Relaxed surfaces of Pb13Ca3Pd4 (Pm-3n)

Miller indices refer to the conventional cell with roughly a = 10.2 Å. A slab's termination, or an adsorbate's site, needn't be the most stable one. Unless it was free, the lattice is the bulk crystal's, which may come from another functional.

A (100) slab (6 Ca, 26 Pb and 8 Pd atoms), relaxed in r2SCAN with the first 16 atoms held:
40
Lattice="10.2273 0 0 0 10.2273 0 0 0 23.6696" pbc="T T F"
Pb 0 0 11.046
Pb 3.154 1.578 11.046
Pb 7.074 1.578 11.046
Ca 2.557 5.114 11.046
Ca 7.67 5.114 11.046
Pb 3.154 8.65 11.046
Pb 7.074 8.65 11.046
Pb 0 3.154 12.624
Pb 0 7.074 12.624
Pb 5.114 3.536 13.006
Pb 5.114 6.691 13.006
Ca 5.114 0 13.603
Pd 2.557 2.557 13.603
Pd 7.67 2.557 13.603
Pd 2.557 7.67 13.603
Pd 7.67 7.67 13.603
Pb 1.954 5.114 7.394
Pb 8.273 5.114 7.394
Pb 1.597 0 8.156
Pb 8.63 0 8.156
Pd 2.569 2.648 8.626
Pd 7.659 2.648 8.626
Pd 2.569 7.579 8.626
Pd 7.659 7.579 8.626
Ca 5.114 0 8.708
Pb 5.114 3.568 8.921
Pb 5.114 6.659 8.921
Pb 0 3.267 9.341
Pb 0 6.96 9.341
Pb 1.74 0 14.446
Pb 8.488 0 14.446
Pb 2.076 5.114 14.862
Pb 8.151 5.114 14.862
Ca 0 2.555 15.753
Ca 0 7.672 15.753
Pb 3.532 2.11 16.248
Pb 6.696 2.11 16.248
Pb 5.114 5.114 16.204
Pb 3.532 8.118 16.248
Pb 6.696 8.118 16.248

A (100) slab (6 Ca, 26 Pb and 8 Pd atoms), relaxed in r2SCAN with the first 20 atoms held:
40
Lattice="10.2273 0 0 0 10.2273 0 0 0 23.6696" pbc="T T F"
Pb 1.954 5.114 6.144
Pb 8.273 5.114 6.144
Pb 1.597 0 6.906
Pb 8.63 0 6.906
Pd 2.569 2.648 7.376
Pd 7.659 2.648 7.376
Pd 2.569 7.579 7.376
Pd 7.659 7.579 7.376
Ca 5.114 0 7.458
Pb 5.114 3.568 7.671
Pb 5.114 6.659 7.671
Pb 0 3.267 8.091
Pb 0 6.96 8.091
Pb 0 0 9.796
Pb 3.154 1.578 9.796
Pb 7.074 1.578 9.796
Ca 2.557 5.114 9.796
Ca 7.67 5.114 9.796
Pb 3.154 8.65 9.796
Pb 7.074 8.65 9.796
Pb 0 3.395 11.178
Pb 0 6.832 11.178
Pd 2.45 2.653 12.246
Pd 7.777 2.653 12.246
Pb 5.114 3.531 12.166
Pb 5.114 6.697 12.166
Pd 2.45 7.574 12.246
Pd 7.777 7.574 12.246
Ca 5.114 0 12.313
Pb 1.738 0 12.969
Pb 8.49 0 12.969
Pb 2.056 5.114 13.657
Pb 8.171 5.114 13.657
Ca 0 2.54 14.293
Ca 0 7.687 14.293
Pb 3.529 2.094 14.892
Pb 6.698 2.094 14.892
Pb 3.529 8.133 14.892
Pb 6.698 8.133 14.892
Pb 5.114 5.114 15.236

A (100) slab (6 Ca, 26 Pb and 8 Pd atoms), relaxed in r2SCAN with the first 20 atoms held:
40
Lattice="10.2273 0 0 0 10.2273 0 0 0 23.6696" pbc="T T F"
Pb 3.532 2.11 6.171
Pb 6.696 2.11 6.171
Pb 5.114 5.114 6.216
Pb 3.532 8.118 6.171
Pb 6.696 8.118 6.171
Ca 0 2.555 6.666
Ca 0 7.672 6.666
Pb 2.076 5.114 7.557
Pb 8.151 5.114 7.557
Pb 1.74 0 7.973
Pb 8.488 0 7.973
Ca 5.114 0 8.817
Pd 2.557 2.557 8.817
Pd 7.67 2.557 8.817
Pd 2.557 7.67 8.817
Pd 7.67 7.67 8.817
Pb 5.114 3.536 9.414
Pb 5.114 6.691 9.414
Pb 0 3.154 9.796
Pb 0 7.074 9.796
Pb 0 0 11.155
Pb 3.193 1.562 11.299
Pb 7.034 1.562 11.299
Ca 2.603 5.114 11.326
Ca 7.625 5.114 11.326
Pb 3.193 8.665 11.299
Pb 7.034 8.665 11.299
Pb 0 3.281 13.035
Pb 0 6.946 13.035
Pb 5.114 3.569 13.46
Pb 5.114 6.658 13.46
Ca 5.114 0 13.658
Pd 2.574 2.648 13.708
Pd 7.654 2.648 13.708
Pd 2.574 7.58 13.708
Pd 7.654 7.58 13.708
Pb 1.594 0 14.108
Pb 8.633 0 14.108
Pb 1.972 5.114 14.963
Pb 8.255 5.114 14.963

A (100) slab with H added as an adsorbate (6 Ca, 1 H, 26 Pb and 8 Pd atoms), relaxed in r2SCAN with the first 20 atoms held:
41
Lattice="10.2273 0 0 0 10.2273 0 0 0 23.6696" pbc="T T F"
Pb 3.532 2.11 6.171
Pb 6.696 2.11 6.171
Pb 5.114 5.114 6.216
Pb 3.532 8.118 6.171
Pb 6.696 8.118 6.171
Ca 0 2.555 6.666
Ca 0 7.672 6.666
Pb 2.076 5.114 7.557
Pb 8.151 5.114 7.557
Pb 1.74 0 7.973
Pb 8.488 0 7.973
Ca 5.114 0 8.817
Pd 2.557 2.557 8.817
Pd 7.67 2.557 8.817
Pd 2.557 7.67 8.817
Pd 7.67 7.67 8.817
Pb 5.114 3.536 9.414
Pb 5.114 6.691 9.414
Pb 0 3.154 9.796
Pb 0 7.074 9.796
Pb 10.13 10.159 11.238
Pb 2.921 1.532 11.312
Pb 7.1 1.468 11.257
Ca 7.737 5.13 11.266
Ca 2.542 5.177 11.26
Pb 3.312 8.654 11.338
Pb 6.877 8.594 11.351
Pb 0.014 6.907 13.023
Pb 0.098 3.237 13.076
Pb 5.116 3.895 13.138
Pd 7.61 2.761 13.587
Ca 5.024 0.299 13.735
Pd 7.707 7.628 13.723
Pd 2.532 7.675 13.724
Pd 2.742 2.563 13.874
Pb 5.106 6.913 13.969
Pb 8.52 0.107 14.135
Pb 1.473 10.209 14.296
H 3.731 1.783 14.95
Pb 2.05 5.14 14.919
Pb 8.211 5.115 14.917

A (100) slab with H added as an adsorbate (6 Ca, 1 H, 26 Pb and 8 Pd atoms), relaxed in r2SCAN with the first 20 atoms held:
41
Lattice="10.2273 0 0 0 10.2273 0 0 0 23.6696" pbc="T T F"
Pb 1.954 5.114 6.144
Pb 8.273 5.114 6.144
Pb 1.597 0 6.906
Pb 8.63 0 6.906
Pd 2.569 2.648 7.376
Pd 7.659 2.648 7.376
Pd 2.569 7.579 7.376
Pd 7.659 7.579 7.376
Ca 5.114 0 7.458
Pb 5.114 3.568 7.671
Pb 5.114 6.659 7.671
Pb 0 3.267 8.091
Pb 0 6.96 8.091
Pb 0 0 9.796
Pb 3.154 1.578 9.796
Pb 7.074 1.578 9.796
Ca 2.557 5.114 9.796
Ca 7.67 5.114 9.796
Pb 3.154 8.65 9.796
Pb 7.074 8.65 9.796
Pb 0 3.349 11.173
Pb 0 6.879 11.173
Pb 5.118 3.515 12.126
Pb 5.118 6.713 12.126
Ca 5.108 0 12.332
Pd 2.45 2.612 12.264
Pd 7.771 2.62 12.259
Pd 2.45 7.615 12.264
Pd 7.771 7.608 12.259
Pb 1.673 0 13.065
Pb 8.542 0 13.055
Pb 2.312 5.114 13.606
Pb 7.937 5.114 13.619
Ca 10.224 2.768 14.346
Ca 10.224 7.46 14.346
H 0.127 5.114 14.656
Pb 3.524 2.056 14.926
Pb 6.7 2.058 14.919
Pb 3.524 8.171 14.926
Pb 6.7 8.169 14.919
Pb 5.124 5.114 15.323

A (100) slab (6 Ca, 26 Pb and 8 Pd atoms), relaxed in r2SCAN with the first 20 atoms held:
40
Lattice="10.2273 0 0 0 10.2273 0 0 0 23.6696" pbc="T T F"
Pb 3.532 2.11 6.171
Pb 6.696 2.11 6.171
Pb 5.114 5.114 6.216
Pb 3.532 8.118 6.171
Pb 6.696 8.118 6.171
Ca 0 2.555 6.666
Ca 0 7.672 6.666
Pb 2.076 5.114 7.557
Pb 8.151 5.114 7.557
Pb 1.74 0 7.973
Pb 8.488 0 7.973
Ca 5.114 0 8.817
Pd 2.557 2.557 8.817
Pd 7.67 2.557 8.817
Pd 2.557 7.67 8.817
Pd 7.67 7.67 8.817
Pb 5.114 3.536 9.414
Pb 5.114 6.691 9.414
Pb 0 3.154 9.796
Pb 0 7.074 9.796
Pb 0.002 10.187 11.226
Pb 3.076 1.495 11.274
Pb 7.158 1.498 11.276
Ca 2.556 5.144 11.277
Ca 7.667 5.145 11.276
Pb 3.323 8.606 11.342
Pb 6.907 8.608 11.341
Pb 10.225 6.947 13.048
Pb 10.224 3.305 13.052
Pb 5.112 3.846 13.219
Ca 5.122 0.256 13.669
Pd 2.641 2.721 13.651
Pd 7.58 2.717 13.662
Pd 2.536 7.677 13.741
Pd 7.686 7.675 13.742
Pb 5.111 6.885 14.009
Pb 1.599 0.101 14.168
Pb 8.628 0.098 14.173
Pb 2.044 5.14 14.933
Pb 8.18 5.14 14.935
